Relaxed surfaces of ScIn2Se4 (R-3m)

Miller indices refer to the conventional cell with roughly a = 4.1 Å, c = 41.8 Å. A slab's termination, or an adsorbate's site, needn't be the most stable one. Unless it was free, the lattice is the bulk crystal's, which may come from another functional.

A (0001) slab (2 In, 1 Sc and 4 Se atoms), relaxed in RPBE:
7
Lattice="4.0197 0 0 -2.0098 3.4812 0 0 0 25.6319" pbc="T T F"
Se 0 0 7.318
In 2.01 1.16 8.635
Se 2.01 1.16 11.327
Sc 0 0 12.816
Se 0 2.321 14.305
In 0 2.321 16.997
Se 0 0 18.313

A (0001) slab with C added as an adsorbate (1 C, 6 In, 3 Sc and 12 Se atoms), relaxed in RPBE with the first 15 atoms held:
22
Lattice="0 6.9623 0 -6.0295 3.4812 0 0 0 25.6319" pbc="T T F"
Se 0 0 6.068
Se -2.01 3.481 6.068
Se -4.02 6.962 6.068
In -2.01 1.16 7.385
In -4.02 4.642 7.385
In 0 4.642 7.385
Se -2.01 1.16 10.077
Se -4.02 4.642 10.077
Se 0 4.642 10.077
Sc 0 0 11.566
Sc -2.01 3.481 11.566
Sc -4.02 6.962 11.566
Se -4.02 2.321 13.055
Se 0 2.321 13.055
Se -2.01 5.802 13.055
In -4.183 2.415 15.871
In -6.024 5.605 15.872
In -1.837 5.896 15.872
C -6.023 3.478 16.475
Se -2.006 3.478 17
Se -4.015 6.96 17
Se -6.015 3.473 18.392

A (0001) slab (6 In, 3 Sc and 12 Se atoms), relaxed in RPBE with the first 15 atoms held:
21
Lattice="0 6.9623 0 -6.0295 3.4812 0 0 0 25.6319" pbc="T T F"
Se 0 0 6.068
Se -2.01 3.481 6.068
Se -4.02 6.962 6.068
In -2.01 1.16 7.385
In -4.02 4.642 7.385
In 0 4.642 7.385
Se -2.01 1.16 10.077
Se -4.02 4.642 10.077
Se 0 4.642 10.077
Sc 0 0 11.566
Sc -2.01 3.481 11.566
Sc -4.02 6.962 11.566
Se -4.02 2.321 13.055
Se 0 2.321 13.055
Se -2.01 5.802 13.055
In -4.021 2.322 15.75
In -6.029 5.798 15.75
In -2.006 5.803 15.75
Se -6.028 3.48 17.077
Se -2.009 3.481 17.062
Se -4.019 6.962 17.062

A (0001) slab with H added as an adsorbate (1 H, 6 In, 3 Sc and 12 Se atoms), relaxed in RPBE with the first 15 atoms held:
22
Lattice="0 6.9623 0 -6.0295 3.4812 0 0 0 25.6319" pbc="T T F"
Se 0 0 6.068
Se -2.01 3.481 6.068
Se -4.02 6.962 6.068
In -2.01 1.16 7.385
In -4.02 4.642 7.385
In 0 4.642 7.385
Se -2.01 1.16 10.077
Se -4.02 4.642 10.077
Se 0 4.642 10.077
Sc 0 0 11.566
Sc -2.01 3.481 11.566
Sc -4.02 6.962 11.566
Se -4.02 2.321 13.055
Se 0 2.321 13.055
Se -2.01 5.802 13.055
H -1.981 1.144 15.089
In -0.371 2.206 15.743
In -2.096 6.181 15.743
In -4.03 2.327 15.775
Se -2.143 3.739 16.968
Se -4.31 6.949 16.968
Se -6.002 3.465 17.177

A (0001) slab with H added as an adsorbate (1 H, 6 In, 3 Sc and 12 Se atoms), relaxed in RPBE with the first 15 atoms held:
22
Lattice="0 6.9623 0 -6.0295 3.4812 0 0 0 25.6319" pbc="T T F"
Se 0 0 6.068
Se -2.01 3.481 6.068
Se -4.02 6.962 6.068
In -2.01 1.16 7.385
In -4.02 4.642 7.385
In 0 4.642 7.385
Se -2.01 1.16 10.077
Se -4.02 4.642 10.077
Se 0 4.642 10.077
Sc 0 0 11.566
Sc -2.01 3.481 11.566
Sc -4.02 6.962 11.566
Se -4.02 2.321 13.055
Se 0 2.321 13.055
Se -2.01 5.802 13.055
In -0.223 1.652 15.935
In -4.694 9.426 15.937
Se -2.317 3.053 17.246
Se -4.519 6.896 17.186
In -2.419 5.556 17.86
Se -0.719 6.672 19.446
H -5.986 8.885 19.559

A (0001) slab with OH added as an adsorbate (1 H, 6 In, 1 O, 3 Sc and 12 Se atoms), relaxed in RPBE with the first 15 atoms held:
23
Lattice="0 6.9623 0 -6.0295 3.4812 0 0 0 25.6319" pbc="T T F"
Se 0 0 6.068
Se -2.01 3.481 6.068
Se -4.02 6.962 6.068
In -2.01 1.16 7.385
In -4.02 4.642 7.385
In 0 4.642 7.385
Se -2.01 1.16 10.077
Se -4.02 4.642 10.077
Se 0 4.642 10.077
Sc 0 0 11.566
Sc -2.01 3.481 11.566
Sc -4.02 6.962 11.566
Se -4.02 2.321 13.055
Se 0 2.321 13.055
Se -2.01 5.802 13.055
In -2.018 5.801 15.724
In -4.022 9.28 15.724
Se -2.224 3.602 17.176
Se -0.004 6.692 17.191
Se -3.817 7.082 17.178
In -0.008 2.291 17.814
O -0.013 2.109 19.84
H -0.028 2.973 20.286

A (0001) slab with OH added as an adsorbate (1 H, 6 In, 1 O, 3 Sc and 12 Se atoms), relaxed in RPBE with the first 15 atoms held:
23
Lattice="0 6.9623 0 -6.0295 3.4812 0 0 0 25.6319" pbc="T T F"
Se 0 0 6.068
Se -2.01 3.481 6.068
Se -4.02 6.962 6.068
In -2.01 1.16 7.385
In -4.02 4.642 7.385
In 0 4.642 7.385
Se -2.01 1.16 10.077
Se -4.02 4.642 10.077
Se 0 4.642 10.077
Sc 0 0 11.566
Sc -2.01 3.481 11.566
Sc -4.02 6.962 11.566
Se -4.02 2.321 13.055
Se 0 2.321 13.055
Se -2.01 5.802 13.055
H -2.022 1.169 14.122
O -2.026 1.172 15.1
In -3.893 2.252 15.848
In -0.158 2.253 15.844
In -2.026 5.978 15.846
Se -5.913 3.419 17.144
Se -2.025 3.648 17.145
Se -4.168 6.898 17.144

A (0001) slab with N added as an adsorbate (6 In, 1 N, 3 Sc and 12 Se atoms), relaxed in RPBE with the first 15 atoms held:
22
Lattice="0 6.9623 0 -6.0295 3.4812 0 0 0 25.6319" pbc="T T F"
Se 0 0 6.068
Se -2.01 3.481 6.068
Se -4.02 6.962 6.068
In -2.01 1.16 7.385
In -4.02 4.642 7.385
In 0 4.642 7.385
Se -2.01 1.16 10.077
Se -4.02 4.642 10.077
Se 0 4.642 10.077
Sc 0 0 11.566
Sc -2.01 3.481 11.566
Sc -4.02 6.962 11.566
Se -4.02 2.321 13.055
Se 0 2.321 13.055
Se -2.01 5.802 13.055
In -1.551 5.963 15.9
In -4.478 9.445 15.9
In 0 1.927 16.47
Se -2.168 3.538 16.853
Se -3.861 7.019 16.853
N 0 0.973 18.507
Se 0 6.219 18.597

A (0001) slab with N added as an adsorbate (6 In, 1 N, 3 Sc and 12 Se atoms), relaxed in RPBE with the first 15 atoms held:
22
Lattice="0 6.9623 0 -6.0295 3.4812 0 0 0 25.6319" pbc="T T F"
Se 0 0 6.068
Se -2.01 3.481 6.068
Se -4.02 6.962 6.068
In -2.01 1.16 7.385
In -4.02 4.642 7.385
In 0 4.642 7.385
Se -2.01 1.16 10.077
Se -4.02 4.642 10.077
Se 0 4.642 10.077
Sc 0 0 11.566
Sc -2.01 3.481 11.566
Sc -4.02 6.962 11.566
Se -4.02 2.321 13.055
Se 0 2.321 13.055
Se -2.01 5.802 13.055
In -4.508 9.527 15.828
In -1.653 5.989 15.94
In -0.012 2.001 16.076
Se -2.16 3.506 16.8
Se -3.99 7.072 16.802
Se -0.148 0.145 18.421
N -0.515 0.556 19.991

A (0001) slab with N added as an adsorbate (6 In, 1 N, 3 Sc and 12 Se atoms), relaxed in RPBE with the first 15 atoms held:
22
Lattice="0 6.9623 0 -6.0295 3.4812 0 0 0 25.6319" pbc="T T F"
Se 0 0 6.068
Se -2.01 3.481 6.068
Se -4.02 6.962 6.068
In -2.01 1.16 7.385
In -4.02 4.642 7.385
In 0 4.642 7.385
Se -2.01 1.16 10.077
Se -4.02 4.642 10.077
Se 0 4.642 10.077
Sc 0 0 11.566
Sc -2.01 3.481 11.566
Sc -4.02 6.962 11.566
Se -4.02 2.321 13.055
Se 0 2.321 13.055
Se -2.01 5.802 13.055
N -2.01 1.16 15.544
In -3.707 2.14 16.417
In -0.313 2.14 16.417
In -2.01 6.163 16.417
Se -5.724 3.305 17.636
Se -2.01 3.834 17.636
Se -4.326 6.786 17.636

A (0001) slab with O added as an adsorbate (6 In, 1 O, 3 Sc and 12 Se atoms), relaxed in RPBE with the first 15 atoms held:
22
Lattice="0 6.9623 0 -6.0295 3.4812 0 0 0 25.6319" pbc="T T F"
Se 0 0 6.068
Se -2.01 3.481 6.068
Se -4.02 6.962 6.068
In -2.01 1.16 7.385
In -4.02 4.642 7.385
In 0 4.642 7.385
Se -2.01 1.16 10.077
Se -4.02 4.642 10.077
Se 0 4.642 10.077
Sc 0 0 11.566
Sc -2.01 3.481 11.566
Sc -4.02 6.962 11.566
Se -4.02 2.321 13.055
Se 0 2.321 13.055
Se -2.01 5.802 13.055
In 0 1.929 15.976
In -4.359 2.517 15.976
In -1.671 5.998 15.976
Se -2.01 3.481 16.792
Se -4.02 6.962 16.792
Se 0 0 18.035
O 0 0 19.707

A (0001) slab with O added as an adsorbate (6 In, 1 O, 3 Sc and 12 Se atoms), relaxed in RPBE with the first 15 atoms held:
22
Lattice="0 6.9623 0 -6.0295 3.4812 0 0 0 25.6319" pbc="T T F"
Se 0 0 6.068
Se -2.01 3.481 6.068
Se -4.02 6.962 6.068
In -2.01 1.16 7.385
In -4.02 4.642 7.385
In 0 4.642 7.385
Se -2.01 1.16 10.077
Se -4.02 4.642 10.077
Se 0 4.642 10.077
Sc 0 0 11.566
Sc -2.01 3.481 11.566
Sc -4.02 6.962 11.566
Se -4.02 2.321 13.055
Se 0 2.321 13.055
Se -2.01 5.802 13.055
O 0 4.642 15.233
In 0 2.629 15.968
In -1.744 5.648 15.966
In -4.287 9.129 15.968
Se -0.001 0.274 17.198
Se -2.247 3.345 17.198
Se -3.783 6.826 17.199

A (0001) slab with CO added as an adsorbate (1 C, 6 In, 1 O, 3 Sc and 12 Se atoms), relaxed in RPBE with the first 15 atoms held:
23
Lattice="0 6.9623 0 -6.0295 3.4812 0 0 0 25.6319" pbc="T T F"
Se 0 0 6.068
Se -2.01 3.481 6.068
Se -4.02 6.962 6.068
In -2.01 1.16 7.385
In -4.02 4.642 7.385
In 0 4.642 7.385
Se -2.01 1.16 10.077
Se -4.02 4.642 10.077
Se 0 4.642 10.077
Sc 0 0 11.566
Sc -2.01 3.481 11.566
Sc -4.02 6.962 11.566
Se -4.02 2.321 13.055
Se 0 2.321 13.055
Se -2.01 5.802 13.055
In -0.004 2.323 15.748
In -2.014 5.803 15.747
In -4.024 9.284 15.747
Se -2.015 3.483 17.063
Se -4.022 6.963 17.064
Se -0.004 6.963 17.063
C -0.257 4.745 21.293
O -0.579 5.303 22.234

A (0001) slab (2 In, 1 Sc and 4 Se atoms), relaxed in r2SCAN+rVV10:
7
Lattice="4.0362 0 0 -2.0181 3.4954 0 0 0 25.4802" pbc="T T F"
Se 0 0 7.468
In 2.018 1.165 8.691
Se 2.018 1.165 11.303
Sc 0 0 12.74
Se 0 2.33 14.178
In 0 2.33 16.789
Se 0 0 18.012
